Relaxed point defects in KAlAs4 (Pnma)

Each is one defect in a periodic cell, named by the atoms that it adds and removes. Nearby atoms may have rearranged, and its site needn't be the most stable one. Unless it was free, the lattice is the bulk crystal's, which may come from another functional.

K in place of one As atom (Al12As47K13, charge +2), relaxed in r2SCAN:
72
Lattice="9.8059 0 0 0 11.351 0 0 0 16.7773" pbc="T T T"
K 6.578 2.97 0.809
As 9.43 4.744 0.756
As 9.51 8.5 0.815
As 9.431 0.965 0.888
K 6.602 10.248 0.891
K 6.629 6.648 1.089
As 3.181 6.554 1.776
As 3.194 10.432 1.821
As 3.213 2.854 1.869
Al 1.596 4.717 2.238
Al 1.668 0.958 2.335
Al 1.718 8.478 2.296
K 6.208 1.023 3.691
As 6.006 4.597 3.689
As 5.641 8.556 3.771
As 4.184 6.252 3.98
As 3.898 3.422 4.126
As 3.886 10.072 4.116
As 8.942 6.66 4.268
As 9.092 10.426 4.35
As 8.994 2.75 4.382
As 0.72 4.72 4.574
As 0.858 8.475 4.627
As 0.899 0.934 4.687
Al 6.596 4.737 6.112
Al 6.506 8.49 6.091
As 8.04 6.646 6.547
As 8.08 10.311 6.615
As 8.103 2.882 6.697
Al 6.736 0.922 6.88
K 1.666 2.909 7.307
K 1.678 6.596 7.288
K 1.648 10.351 7.326
As 4.412 0.957 7.442
As 4.568 4.755 7.55
As 4.551 8.514 7.599
As 5.208 2.798 8.984
As 5.218 10.478 9.002
As 5.257 6.621 9.088
K 8.074 4.754 9.616
K 8.074 8.522 9.604
K 8.164 0.956 9.869
As 1.781 0.955 10.194
As 1.796 4.736 10.196
As 1.805 8.519 10.191
Al 3.275 2.84 10.608
Al 3.288 6.625 10.613
Al 3.272 10.427 10.616
As 9.103 2.876 12.231
As 9.096 6.643 12.19
As 9.113 10.393 12.25
As 0.906 0.944 12.5
As 0.912 4.74 12.493
As 0.926 8.491 12.491
As 5.762 0.933 12.64
As 5.764 4.73 12.608
As 5.756 8.502 12.624
As 4.157 2.852 12.908
As 4.14 6.632 12.928
As 4.146 10.416 12.916
Al 8.176 2.848 14.503
Al 8.195 6.64 14.486
Al 8.187 10.41 14.528
As 6.685 0.949 14.91
As 6.693 4.756 14.874
As 6.688 8.509 14.891
K 3.125 0.963 15.499
K 3.138 4.735 15.534
K 3.145 8.524 15.542
As 0.334 6.631 16.045
As 0.285 2.81 16.097
As 0.295 10.441 16.132

K in place of one As atom (Al12As47K13, charge -2), relaxed in r2SCAN:
72
Lattice="9.8059 0 0 0 11.351 0 0 0 16.7773" pbc="T T T"
As 9.451 0.944 0.729
As 9.454 4.726 0.726
As 9.551 8.509 0.774
K 6.663 6.65 1.181
K 6.659 10.374 1.157
K 6.49 2.83 1.286
As 3.153 2.839 1.596
As 3.207 6.593 1.856
As 3.202 10.434 1.851
Al 1.731 1.032 2.172
Al 1.731 4.643 2.173
Al 1.773 8.51 2.305
As 6.033 0.768 3.772
As 6.04 4.883 3.773
As 5.749 8.531 3.826
As 4.292 6.557 4.102
As 4.268 10.482 4.099
As 8.974 2.839 4.319
As 9.044 6.633 4.351
As 9.072 10.397 4.373
As 0.856 0.987 4.534
As 0.825 4.687 4.524
As 0.945 8.502 4.618
K 3.764 2.843 4.735
Al 6.656 0.889 6.081
Al 6.653 4.796 6.078
Al 6.677 8.526 6.135
As 8.049 2.844 6.609
As 8.167 6.641 6.665
As 8.17 10.401 6.683
K 1.819 6.603 7.139
K 1.816 10.413 7.138
K 1.455 2.836 7.402
As 4.61 0.955 7.6
As 4.609 4.725 7.596
As 4.626 8.518 7.601
As 5.205 2.839 9.139
As 5.18 6.62 9.143
As 5.179 10.41 9.147
K 8.004 0.941 9.511
K 8.006 4.747 9.505
K 8.057 8.517 9.495
As 1.709 0.945 10.197
As 1.709 4.73 10.194
As 1.696 8.511 10.159
Al 3.205 2.839 10.631
Al 3.183 6.631 10.63
Al 3.18 10.395 10.632
As 8.892 2.846 12.16
As 8.908 6.627 12.162
As 8.909 10.411 12.162
As 0.733 8.501 12.427
As 0.719 0.943 12.452
As 0.721 4.711 12.451
As 5.622 0.918 12.681
As 5.622 4.729 12.683
As 5.624 8.5 12.687
As 4.008 2.842 12.968
As 3.991 6.636 12.975
As 3.991 10.398 12.977
Al 8.07 2.839 14.519
Al 8.102 6.622 14.511
Al 8.1 10.403 14.509
As 6.598 0.936 14.937
As 6.597 4.738 14.941
As 6.612 8.51 14.941
K 3.111 0.962 15.648
K 3.12 4.718 15.655
K 3.159 8.513 15.733
As 0.26 2.832 15.978
As 0.296 6.619 15.992
As 0.292 10.399 15.993

K in place of one As atom (Al12As47K13, charge +1, atomic moments summing to 0.5 μB), relaxed in r2SCAN:
72
Lattice="9.8059 0 0 0 11.351 0 0 0 16.7773" pbc="T T T"
As 9.52 4.751 0.749
As 9.457 0.95 0.819
As 9.529 8.5 0.756
K 6.65 3.03 0.89
K 6.653 10.211 0.897
K 6.668 6.628 1.172
As 3.215 2.818 1.847
As 3.196 6.613 1.841
As 3.206 10.437 1.835
Al 1.686 0.955 2.286
Al 1.708 4.707 2.263
Al 1.721 8.528 2.27
K 6.164 0.935 3.526
As 5.761 4.637 3.757
As 5.713 8.593 3.775
As 4.242 6.595 4.059
As 3.868 3.176 4.19
As 8.888 6.657 4.237
As 3.85 10.108 4.182
As 8.995 2.783 4.315
As 9.032 10.466 4.324
As 0.722 4.749 4.543
As 0.868 0.943 4.634
As 0.768 8.494 4.562
Al 6.53 4.746 6.106
Al 6.512 8.5 6.108
As 8.016 6.63 6.534
As 8.086 2.909 6.623
As 8.075 10.344 6.611
Al 6.739 0.955 6.752
K 1.705 2.886 7.234
K 1.709 6.608 7.197
K 1.692 10.346 7.255
As 4.483 0.943 7.578
As 4.559 4.734 7.618
As 4.549 8.504 7.624
As 5.233 2.823 9.095
As 5.252 6.616 9.118
As 5.231 10.41 9.097
K 8.085 4.747 9.575
K 8.082 8.502 9.573
K 8.127 0.946 9.803
As 1.785 0.942 10.19
As 1.794 4.727 10.189
As 1.794 8.505 10.192
Al 3.264 2.832 10.642
Al 3.28 6.617 10.631
Al 3.262 10.405 10.641
As 9.062 2.862 12.209
As 9.053 6.627 12.182
As 9.067 10.386 12.211
As 0.867 0.928 12.477
As 0.875 4.724 12.473
As 0.88 8.482 12.476
As 5.747 4.719 12.639
As 5.747 8.497 12.642
As 5.749 0.93 12.66
As 4.134 2.845 12.955
As 4.127 6.628 12.954
As 4.131 10.41 12.953
Al 8.187 2.845 14.507
Al 8.201 6.624 14.498
Al 8.189 10.403 14.508
As 6.697 0.946 14.925
As 6.698 4.745 14.899
As 6.699 8.498 14.902
K 3.173 0.953 15.576
K 3.185 4.743 15.608
K 3.185 8.515 15.607
As 0.372 6.625 16.004
As 0.326 2.82 16.061
As 0.328 10.429 16.063

K in place of one As atom (Al12As47K13, charge -1, atomic moments summing to 0.5 μB), relaxed in r2SCAN:
72
Lattice="9.8059 0 0 0 11.351 0 0 0 16.7773" pbc="T T T"
As 9.472 0.949 0.743
As 9.483 4.727 0.744
As 9.529 8.51 0.772
K 6.655 6.664 1.11
K 6.655 10.374 1.082
K 6.551 2.823 1.248
As 3.21 2.84 1.642
As 3.2 6.605 1.838
As 3.19 10.427 1.828
Al 1.746 1.04 2.179
Al 1.754 4.638 2.183
Al 1.748 8.512 2.276
As 6.001 0.676 3.769
As 6.007 4.938 3.756
As 5.762 8.559 3.818
As 4.252 6.581 4.076
As 4.18 10.456 4.089
As 9.01 2.839 4.311
As 9.081 6.642 4.349
As 9.12 10.395 4.379
As 0.849 4.688 4.535
As 0.891 0.993 4.551
As 0.963 8.492 4.611
K 3.768 2.831 4.797
Al 6.644 0.873 6.099
Al 6.64 4.801 6.093
Al 6.658 8.536 6.14
As 8.031 2.84 6.577
As 8.155 6.65 6.641
As 8.175 10.393 6.671
K 1.795 6.606 7.184
K 1.799 10.408 7.178
K 1.423 2.838 7.449
As 4.605 0.949 7.606
As 4.599 4.727 7.596
As 4.615 8.518 7.601
As 5.203 2.839 9.133
As 5.178 6.619 9.138
As 5.178 10.406 9.147
K 8.003 0.939 9.534
K 8.007 4.747 9.528
K 8.047 8.516 9.525
As 1.705 0.943 10.2
As 1.707 4.731 10.2
As 1.692 8.512 10.165
Al 3.2 2.838 10.632
Al 3.18 6.633 10.634
Al 3.176 10.394 10.637
As 8.901 2.845 12.167
As 8.918 6.626 12.167
As 8.919 10.412 12.167
As 0.74 8.5 12.439
As 0.727 0.942 12.459
As 0.726 4.71 12.458
As 5.626 0.921 12.677
As 5.628 4.728 12.682
As 5.627 8.5 12.676
As 4.012 2.843 12.964
As 3.998 6.634 12.972
As 3.998 10.401 12.974
Al 8.068 2.84 14.516
Al 8.1 6.619 14.508
Al 8.101 10.407 14.505
As 6.597 0.937 14.935
As 6.595 4.738 14.942
As 6.614 8.512 14.929
K 3.109 0.973 15.639
K 3.117 4.709 15.644
K 3.151 8.514 15.687
As 0.255 2.835 15.982
As 0.293 6.62 15.999
As 0.291 10.402 16.002

Al in place of one K atom (Al13As48K11, charge +2), relaxed in r2SCAN:
72
Lattice="9.8059 0 0 0 11.351 0 0 0 16.7773" pbc="T T T"
As 9.435 1.139 0.917
As 9.438 4.55 0.926
As 9.41 8.516 0.933
K 6.547 6.496 0.969
K 6.539 10.54 0.967
As 3.136 6.619 1.708
As 3.131 10.423 1.705
As 3.2 2.844 1.765
Al 1.724 0.987 2.307
Al 1.727 4.705 2.31
Al 1.71 8.52 2.293
Al 7.728 2.847 2.398
As 5.886 8.523 3.625
As 5.936 1.12 3.675
As 5.944 4.542 3.675
As 4.328 6.59 3.843
As 4.309 10.473 3.846
As 4.197 2.849 3.997
As 9.082 6.639 4.304
As 9.087 10.408 4.309
As 9.222 2.85 4.514
As 0.954 0.891 4.65
As 0.907 8.509 4.626
As 0.957 4.786 4.655
Al 6.559 8.518 6.032
Al 6.608 0.951 6.089
Al 6.61 4.723 6.089
As 8.043 6.638 6.525
As 8.05 10.396 6.531
As 8.067 2.839 6.659
K 1.724 2.831 7.344
K 1.654 6.634 7.36
K 1.656 10.385 7.358
As 4.535 0.929 7.477
As 4.532 4.733 7.47
As 4.534 8.508 7.487
As 5.162 2.832 8.985
As 5.158 6.611 9.007
As 5.162 10.394 9.013
K 8 0.923 9.633
K 7.996 4.739 9.634
K 7.983 8.504 9.607
As 1.695 0.935 10.197
As 1.692 4.72 10.191
As 1.702 8.503 10.209
Al 3.198 2.831 10.577
Al 3.199 6.606 10.583
Al 3.202 10.4 10.585
As 8.983 2.834 12.237
As 9.003 6.627 12.252
As 9.005 10.394 12.253
As 0.808 0.931 12.495
As 0.806 4.7 12.488
As 0.823 8.491 12.502
As 5.669 0.926 12.606
As 5.67 4.713 12.611
As 5.646 8.496 12.636
As 4.053 2.837 12.885
As 4.039 6.612 12.903
As 4.04 10.415 12.905
Al 8.042 2.836 14.527
Al 8.025 6.619 14.521
Al 8.019 10.402 14.518
As 6.555 0.953 14.899
As 6.558 4.714 14.904
As 6.538 8.509 14.927
K 3.15 0.966 15.542
K 3.155 4.712 15.543
K 2.966 8.513 15.491
As 0.244 2.844 16.051
As 0.083 6.57 16.206
As 0.075 10.467 16.209

Al in place of one K atom (Al13As48K11, charge -2), relaxed in r2SCAN:
72
Lattice="9.8059 0 0 0 11.351 0 0 0 16.7773" pbc="T T T"
As 9.359 8.616 0.75
As 9.347 4.614 0.956
K 6.509 10.531 1.046
As 9.157 1.195 1.137
K 6.529 6.541 1.054
As 3.142 2.852 1.756
As 3.057 6.662 1.776
As 3.052 10.481 1.762
Al 1.592 8.553 2.204
Al 1.566 1.045 2.298
Al 1.663 4.715 2.277
Al 7.806 2.803 2.598
As 6.108 4.471 3.533
As 5.906 1.085 3.712
As 5.656 8.498 3.684
As 4.232 10.483 3.947
As 4.255 2.919 3.951
As 3.835 6.91 4.102
As 9.12 6.642 4.301
As 9.054 10.514 4.315
As 9.308 2.843 4.646
As 0.938 8.543 4.573
As 1.018 0.892 4.717
As 1.01 4.814 4.674
Al 6.653 4.685 5.955
Al 6.571 8.517 5.99
Al 6.639 0.974 6.084
As 8.045 6.625 6.508
As 8.046 10.395 6.556
As 8.095 2.848 6.759
K 1.751 6.676 7.227
K 1.801 2.856 7.306
K 1.736 10.367 7.269
As 4.599 4.734 7.44
As 4.587 0.944 7.521
As 4.59 8.521 7.524
As 5.173 2.858 9.028
As 5.2 6.6 9.021
As 5.197 10.403 9.062
K 8.033 8.49 9.487
K 8.004 0.945 9.576
K 8.014 4.745 9.592
As 1.723 8.489 10.108
As 1.714 0.936 10.159
As 1.701 4.715 10.174
Al 3.209 2.83 10.584
Al 3.213 6.607 10.552
Al 3.203 10.381 10.572
As 8.962 10.38 12.123
As 8.975 6.63 12.222
As 8.957 2.838 12.25
As 0.768 0.907 12.436
As 0.809 8.505 12.427
As 0.786 4.71 12.467
As 5.681 0.889 12.621
As 5.677 4.696 12.627
As 5.656 8.473 12.639
As 4.061 2.811 12.904
As 4.033 6.59 12.887
As 4.032 10.386 12.905
Al 8.177 10.342 14.49
Al 8.066 2.811 14.597
Al 8.101 6.621 14.552
As 6.623 0.877 14.883
As 6.582 4.717 14.902
As 6.589 8.507 14.906
K 3.056 0.906 15.596
K 3.062 4.68 15.613
K 3.159 8.417 15.589
As 0.394 10.084 15.779
As 0.145 2.783 16.219
As 0.135 6.609 16.215

Al in place of one K atom (Al13As48K11, charge +1, atomic moments summing to 0.5 μB), relaxed in r2SCAN:
72
Lattice="9.8059 0 0 0 11.351 0 0 0 16.7773" pbc="T T T"
As 9.403 1.09 0.915
As 9.404 4.58 0.921
As 9.401 8.514 0.899
K 6.538 6.499 0.981
K 6.535 10.532 0.978
As 3.121 6.616 1.729
As 3.122 10.419 1.732
As 3.193 2.841 1.755
Al 1.702 0.989 2.292
Al 1.704 4.694 2.296
Al 1.685 8.517 2.283
Al 7.686 2.842 2.372
As 5.859 8.514 3.633
As 5.924 1.08 3.669
As 5.915 4.586 3.672
As 4.269 6.608 3.898
As 4.273 10.433 3.899
As 4.207 2.841 3.984
As 9.095 6.633 4.315
As 9.089 10.413 4.311
As 9.217 2.849 4.51
As 0.91 8.512 4.628
As 0.963 0.894 4.65
As 0.969 4.777 4.658
Al 6.568 8.516 6.026
Al 6.607 0.958 6.077
Al 6.608 4.721 6.078
As 8.048 6.633 6.537
As 8.049 10.4 6.535
As 8.065 2.841 6.663
K 1.734 2.831 7.334
K 1.672 6.635 7.336
K 1.671 10.388 7.335
As 4.549 0.937 7.491
As 4.547 4.732 7.487
As 4.542 8.512 7.49
As 5.165 2.835 9.014
As 5.168 6.619 9.017
As 5.171 10.395 9.022
K 8 0.932 9.618
K 7.996 4.74 9.621
K 7.995 8.509 9.586
As 1.697 0.937 10.192
As 1.694 4.724 10.188
As 1.705 8.506 10.194
Al 3.197 2.834 10.58
Al 3.203 6.612 10.58
Al 3.204 10.4 10.58
As 8.979 2.837 12.24
As 8.994 6.63 12.237
As 8.996 10.397 12.236
As 0.803 0.93 12.487
As 0.8 4.707 12.483
As 0.816 8.494 12.487
As 5.669 0.926 12.611
As 5.673 4.717 12.617
As 5.654 8.497 12.637
As 4.054 2.84 12.892
As 4.041 6.617 12.903
As 4.041 10.412 12.903
Al 8.057 2.838 14.547
Al 8.056 6.624 14.526
Al 8.049 10.404 14.523
As 6.567 0.951 14.896
As 6.572 4.722 14.903
As 6.558 8.511 14.922
K 2.996 8.516 15.513
K 3.146 0.965 15.558
K 3.146 4.714 15.561
As 0.236 2.834 16.079
As 0.132 6.592 16.18
As 0.133 10.433 16.165

Al in place of one K atom (Al13As48K11, charge -1, atomic moments summing to 0.5 μB), relaxed in r2SCAN:
72
Lattice="9.8059 0 0 0 11.351 0 0 0 16.7773" pbc="T T T"
As 9.372 8.519 0.818
As 9.323 4.593 0.94
As 9.299 1.093 0.968
K 6.521 6.494 1.015
K 6.525 10.521 1.018
As 3.161 2.838 1.74
As 3.072 6.617 1.756
As 3.085 10.423 1.769
Al 1.624 8.519 2.25
Al 1.635 1.004 2.279
Al 1.647 4.678 2.271
Al 7.736 2.825 2.474
As 5.915 4.582 3.643
As 5.763 8.5 3.647
As 5.936 1.078 3.661
As 4.219 2.832 3.958
As 4.128 6.666 3.981
As 4.202 10.386 3.971
As 9.111 6.609 4.317
As 9.082 10.442 4.305
As 9.261 2.846 4.577
As 0.898 8.519 4.607
As 1.001 0.883 4.672
As 1.016 4.79 4.67
Al 6.626 4.689 6.039
Al 6.576 8.509 5.997
Al 6.629 0.986 6.059
As 8.046 6.621 6.532
As 8.043 10.403 6.531
As 8.09 2.842 6.733
K 1.775 2.839 7.309
K 1.731 6.654 7.268
K 1.73 10.381 7.276
As 4.585 0.951 7.511
As 4.583 4.729 7.501
As 4.572 8.517 7.505
As 5.191 6.622 9.036
As 5.193 10.401 9.042
As 5.174 2.841 9.052
K 8.029 8.512 9.517
K 8.008 0.94 9.586
K 8.006 4.743 9.592
As 1.717 8.508 10.148
As 1.708 0.941 10.174
As 1.703 4.731 10.176
Al 3.199 2.839 10.59
Al 3.213 6.621 10.575
Al 3.211 10.399 10.576
As 8.964 2.842 12.235
As 8.973 6.637 12.205
As 8.973 10.398 12.192
As 0.802 8.502 12.444
As 0.786 0.928 12.46
As 0.785 4.719 12.465
As 5.671 0.924 12.618
As 5.672 4.718 12.62
As 5.66 8.498 12.643
As 4.05 2.839 12.908
As 4.04 6.62 12.907
As 4.037 10.411 12.906
Al 8.108 6.636 14.533
Al 8.113 10.385 14.525
Al 8.067 2.837 14.568
As 6.595 0.93 14.888
As 6.59 4.739 14.891
As 6.583 8.51 14.916
K 3.12 0.952 15.599
K 3.11 4.716 15.597
K 3.037 8.507 15.557
As 0.187 2.827 16.146
As 0.194 6.634 16.133
As 0.22 10.348 16.08

Al in place of one As atom (Al13As47K12, charge +2), relaxed in r2SCAN:
72
Lattice="9.8059 0 0 0 11.351 0 0 0 16.7773" pbc="T T T"
As 9.485 0.954 0.682
As 9.507 4.7 0.684
As 9.47 8.5 0.706
K 6.783 2.838 1.096
K 6.654 6.61 1.113
K 6.662 10.394 1.114
As 3.193 6.582 1.742
As 3.181 10.436 1.722
Al 1.562 0.826 2.234
Al 1.591 4.814 2.237
Al 1.65 8.504 2.171
Al 3.429 2.835 3.016
As 5.422 1.076 3.776
As 5.454 4.591 3.8
As 5.657 8.513 3.75
As 3.977 10.393 4.044
As 4.005 6.648 4.058
As 9.074 2.849 4.243
As 9.058 6.643 4.21
As 9.097 10.427 4.213
As 0.897 8.513 4.538
As 0.921 0.973 4.602
As 0.888 4.718 4.594
As 4.267 2.852 5.26
Al 6.586 0.951 6.074
Al 6.584 4.708 6.078
Al 6.568 8.514 6.051
As 8.052 6.622 6.447
As 8.081 10.409 6.445
As 8.073 2.832 6.478
K 1.755 6.632 7.275
K 1.754 10.382 7.284
K 1.618 2.836 7.411
As 4.631 0.912 7.61
As 4.642 4.747 7.624
As 4.619 8.508 7.602
As 5.235 2.822 9.116
As 5.25 6.654 9.148
As 5.242 10.362 9.141
K 8.058 0.92 9.534
K 8.054 4.738 9.534
K 8.102 8.508 9.503
As 1.762 0.929 10.202
As 1.765 4.727 10.201
As 1.748 8.503 10.2
Al 3.243 2.829 10.632
Al 3.246 6.626 10.633
Al 3.244 10.385 10.635
As 8.976 2.832 12.145
As 8.971 6.614 12.161
As 8.971 10.399 12.163
As 0.785 0.92 12.458
As 0.786 4.705 12.457
As 0.783 8.487 12.462
As 5.724 0.921 12.675
As 5.724 4.711 12.674
As 5.734 8.492 12.678
As 4.109 2.834 12.941
As 4.108 6.626 12.944
As 4.108 10.394 12.945
Al 8.129 2.826 14.466
Al 8.129 6.608 14.486
Al 8.127 10.398 14.486
As 6.652 0.939 14.959
As 6.655 4.713 14.955
As 6.662 8.501 14.962
K 3.143 0.913 15.462
K 3.148 4.748 15.47
K 3.185 8.506 15.525
As 0.359 2.824 15.945
As 0.339 6.615 15.974
As 0.335 10.39 15.978

Al in place of one As atom (Al13As47K12, charge +1, atomic moments summing to 0.4 μB), loosely relaxed in r2SCAN:
72
Lattice="9.8059 0 0 0 11.351 0 0 0 16.7773" pbc="T T T"
As 9.478 0.914 0.669
As 9.488 4.742 0.672
As 9.515 8.505 0.696
K 6.672 6.629 1.11
K 6.675 10.384 1.11
K 6.776 2.839 1.158
As 3.242 6.621 1.765
As 3.241 10.374 1.751
Al 1.566 0.713 2.205
Al 1.583 4.909 2.207
Al 1.691 8.498 2.198
Al 2.84 2.802 2.924
As 5.747 0.944 3.788
As 5.754 4.731 3.812
As 5.778 8.509 3.791
As 4.141 6.637 4.065
As 4.138 10.415 4.052
As 9.022 2.848 4.256
As 8.998 6.658 4.324
As 9.004 10.392 4.336
As 0.857 8.505 4.545
As 0.849 0.932 4.569
As 0.836 4.729 4.566
As 4.403 2.853 4.769
Al 6.624 0.909 6.117
Al 6.63 4.765 6.126
Al 6.589 8.51 6.146
As 8.087 2.834 6.519
As 8.107 6.648 6.607
As 8.105 10.382 6.612
K 1.73 2.834 7.293
K 1.751 6.627 7.251
K 1.748 10.385 7.255
As 4.599 0.922 7.572
As 4.609 4.747 7.582
As 4.587 8.508 7.62
As 5.209 2.827 9.081
As 5.225 6.626 9.138
As 5.22 10.393 9.131
K 8.051 0.947 9.529
K 8.054 4.723 9.528
K 8.064 8.512 9.54
As 1.74 0.938 10.188
As 1.746 4.721 10.187
As 1.743 8.506 10.195
Al 3.233 2.829 10.615
Al 3.229 6.616 10.63
Al 3.228 10.4 10.628
As 8.95 6.614 12.149
As 8.948 10.406 12.147
As 8.953 2.836 12.154
As 0.767 0.924 12.445
As 0.769 4.708 12.444
As 0.762 8.491 12.449
As 5.701 0.926 12.681
As 5.7 4.711 12.681
As 5.696 8.493 12.674
As 4.079 2.835 12.941
As 4.077 10.404 12.95
As 4.076 6.62 12.952
Al 8.131 2.829 14.486
Al 8.111 6.614 14.474
Al 8.109 10.396 14.472
As 6.641 8.504 14.947
As 6.643 0.944 14.96
As 6.644 4.713 14.958
K 3.142 0.915 15.524
K 3.144 4.747 15.524
K 3.18 8.506 15.556
As 0.33 6.624 15.937
As 0.328 10.383 15.934
As 0.353 2.827 15.97

As in place of one K atom (Al12As49K11, charge +2), relaxed in r2SCAN:
72
Lattice="9.8059 0 0 0 11.351 0 0 0 16.7773" pbc="T T T"
As 9.435 1.02 0.894
As 9.447 4.616 0.924
As 9.419 8.524 0.892
K 6.527 6.482 0.965
K 6.523 10.547 0.956
As 3.22 2.823 1.743
As 3.116 6.613 1.717
As 3.136 10.392 1.717
Al 1.722 0.963 2.255
Al 1.741 4.674 2.295
Al 1.689 8.507 2.296
As 7.592 2.888 2.478
As 5.847 8.501 3.635
As 5.937 1.03 3.682
As 5.908 4.566 3.744
As 4.283 6.57 3.863
As 4.251 10.376 3.883
As 4.201 2.789 3.987
As 9.086 6.642 4.315
As 9.073 10.387 4.309
As 9.183 2.86 4.494
As 0.913 0.902 4.596
As 0.935 4.775 4.631
As 0.918 8.505 4.638
Al 6.558 8.512 6.036
Al 6.588 0.927 6.091
Al 6.602 4.746 6.138
As 8.058 6.643 6.546
As 8.052 10.389 6.537
As 8.035 2.829 6.622
K 1.743 2.835 7.342
K 1.662 10.405 7.339
K 1.656 6.64 7.361
As 4.543 0.94 7.497
As 4.539 4.747 7.506
As 4.535 8.518 7.489
As 5.172 2.839 9.019
As 5.169 6.637 9.023
As 5.173 10.397 9.017
K 8.007 0.933 9.636
K 8.01 8.518 9.602
K 8 4.749 9.658
As 1.706 0.95 10.191
As 1.703 4.733 10.19
As 1.71 8.518 10.197
Al 3.206 2.844 10.581
Al 3.205 6.624 10.587
Al 3.21 10.411 10.578
As 9.014 6.634 12.242
As 9.007 10.405 12.231
As 9.004 2.844 12.256
As 0.817 0.933 12.487
As 0.823 4.715 12.49
As 0.824 8.505 12.49
As 5.68 0.938 12.602
As 5.679 4.729 12.606
As 5.662 8.507 12.634
As 4.068 2.852 12.886
As 4.052 6.627 12.903
As 4.054 10.427 12.894
Al 8.049 2.847 14.544
Al 8.04 6.636 14.507
Al 8.042 10.417 14.505
As 6.565 0.963 14.893
As 6.57 4.731 14.896
As 6.559 8.523 14.922
K 3.147 0.979 15.524
K 3.131 4.71 15.533
K 3.015 8.528 15.493
As 0.217 2.834 16.101
As 0.142 10.43 16.135
As 0.1 6.583 16.203

As in place of one K atom (Al12As49K11, charge -2), loosely relaxed in r2SCAN:
72
Lattice="9.8059 0 0 0 11.351 0 0 0 16.7773" pbc="T T T"
As 9.394 8.492 0.714
As 9.312 4.694 0.8
As 9.269 0.961 0.858
K 6.528 6.453 1.127
K 6.511 10.469 1.145
As 3.056 10.422 1.747
As 3.082 2.838 1.776
As 3.057 6.602 1.778
Al 1.573 0.969 2.225
Al 1.57 4.702 2.217
Al 1.605 8.519 2.199
As 7.766 2.622 2.732
As 5.869 1.074 3.671
As 5.686 4.713 3.736
As 5.488 8.477 3.782
As 4.105 2.853 4.015
As 3.961 10.365 4.048
As 3.871 6.572 4.11
As 9.179 6.649 4.304
As 9.097 10.455 4.275
As 9.256 2.852 4.547
As 0.99 0.868 4.644
As 1.057 4.866 4.635
As 0.982 8.566 4.591
Al 6.629 0.976 6.02
Al 6.612 4.727 6.036
Al 6.555 8.51 6.012
As 8.067 6.64 6.511
As 8.047 10.4 6.501
As 8.071 2.848 6.684
K 1.839 2.857 7.234
K 1.75 6.664 7.244
K 1.778 10.389 7.244
As 4.613 0.947 7.54
As 4.634 4.755 7.59
As 4.619 8.506 7.605
As 5.205 2.826 9.098
As 5.215 10.422 9.104
As 5.228 6.626 9.152
K 8.043 0.94 9.512
K 8.037 4.74 9.525
K 8.049 8.519 9.463
As 1.731 8.506 10.146
As 1.715 0.938 10.164
As 1.724 4.72 10.167
Al 3.211 2.826 10.607
Al 3.21 6.617 10.62
Al 3.214 10.401 10.605
As 8.935 10.393 12.145
As 8.926 2.836 12.194
As 8.946 6.629 12.159
As 0.748 0.923 12.433
As 0.755 4.71 12.438
As 0.769 8.502 12.424
As 5.674 0.907 12.645
As 5.661 4.714 12.642
As 5.656 8.481 12.675
As 4.046 2.825 12.933
As 4.033 10.4 12.941
As 4.025 6.61 12.956
Al 8.132 6.605 14.511
Al 8.142 10.376 14.509
Al 8.081 2.817 14.556
As 6.611 0.906 14.909
As 6.605 4.721 14.903
As 6.625 8.493 14.934
K 3.139 0.951 15.644
K 3.105 8.494 15.609
K 3.147 4.681 15.656
As 0.293 6.602 16.017
As 0.306 10.325 15.984
As 0.203 2.811 16.117

As in place of one K atom (Al12As49K11, charge +1, atomic moments summing to 0.5 μB), relaxed in r2SCAN:
72
Lattice="9.8059 0 0 0 11.351 0 0 0 16.7773" pbc="T T T"
As 9.409 0.939 0.837
As 9.417 8.528 0.837
As 9.42 4.601 0.937
K 6.524 6.483 0.992
K 6.536 10.538 0.985
As 3.134 10.399 1.73
As 3.2 2.82 1.752
As 3.107 6.623 1.753
Al 1.683 0.962 2.234
Al 1.727 4.677 2.284
Al 1.664 8.507 2.267
As 7.639 2.831 2.56
As 5.945 1.079 3.714
As 5.864 4.646 3.682
As 5.798 8.498 3.652
As 4.261 10.415 3.888
As 4.201 2.839 3.995
As 4.138 6.67 3.975
As 9.089 6.639 4.307
As 9.053 10.411 4.308
As 9.206 2.844 4.536
As 0.933 0.887 4.603
As 0.946 4.778 4.632
As 0.904 8.521 4.612
Al 6.561 8.518 6.03
Al 6.607 0.942 6.114
Al 6.585 4.741 6.069
As 8.048 6.634 6.532
As 8.057 10.39 6.551
As 8.039 2.85 6.657
K 1.762 2.836 7.328
K 1.681 6.647 7.321
K 1.681 10.399 7.32
As 4.555 0.94 7.514
As 4.553 4.745 7.506
As 4.55 8.523 7.51
As 5.174 2.844 9.032
As 5.176 6.63 9.035
As 5.184 10.402 9.04
K 8.009 0.944 9.62
K 8.004 4.753 9.625
K 8.013 8.51 9.575
As 1.707 0.948 10.182
As 1.705 4.732 10.184
As 1.714 8.517 10.184
Al 3.204 2.842 10.585
Al 3.207 6.623 10.587
Al 3.21 10.411 10.585
As 8.986 2.849 12.242
As 9 6.632 12.236
As 8.989 10.405 12.2
As 0.799 0.933 12.472
As 0.813 4.715 12.48
As 0.81 8.509 12.471
As 5.683 0.931 12.61
As 5.674 4.725 12.607
As 5.666 8.502 12.637
As 4.064 2.845 12.892
As 4.048 6.625 12.907
As 4.053 10.419 12.905
Al 8.058 6.622 14.521
Al 8.08 10.406 14.499
Al 8.063 2.843 14.552
As 6.587 0.947 14.892
As 6.571 4.724 14.891
As 6.58 8.519 14.918
K 3.155 0.972 15.548
K 3.03 8.499 15.521
K 3.132 4.706 15.561
As 0.234 10.371 16.048
As 0.216 2.819 16.112
As 0.131 6.558 16.19
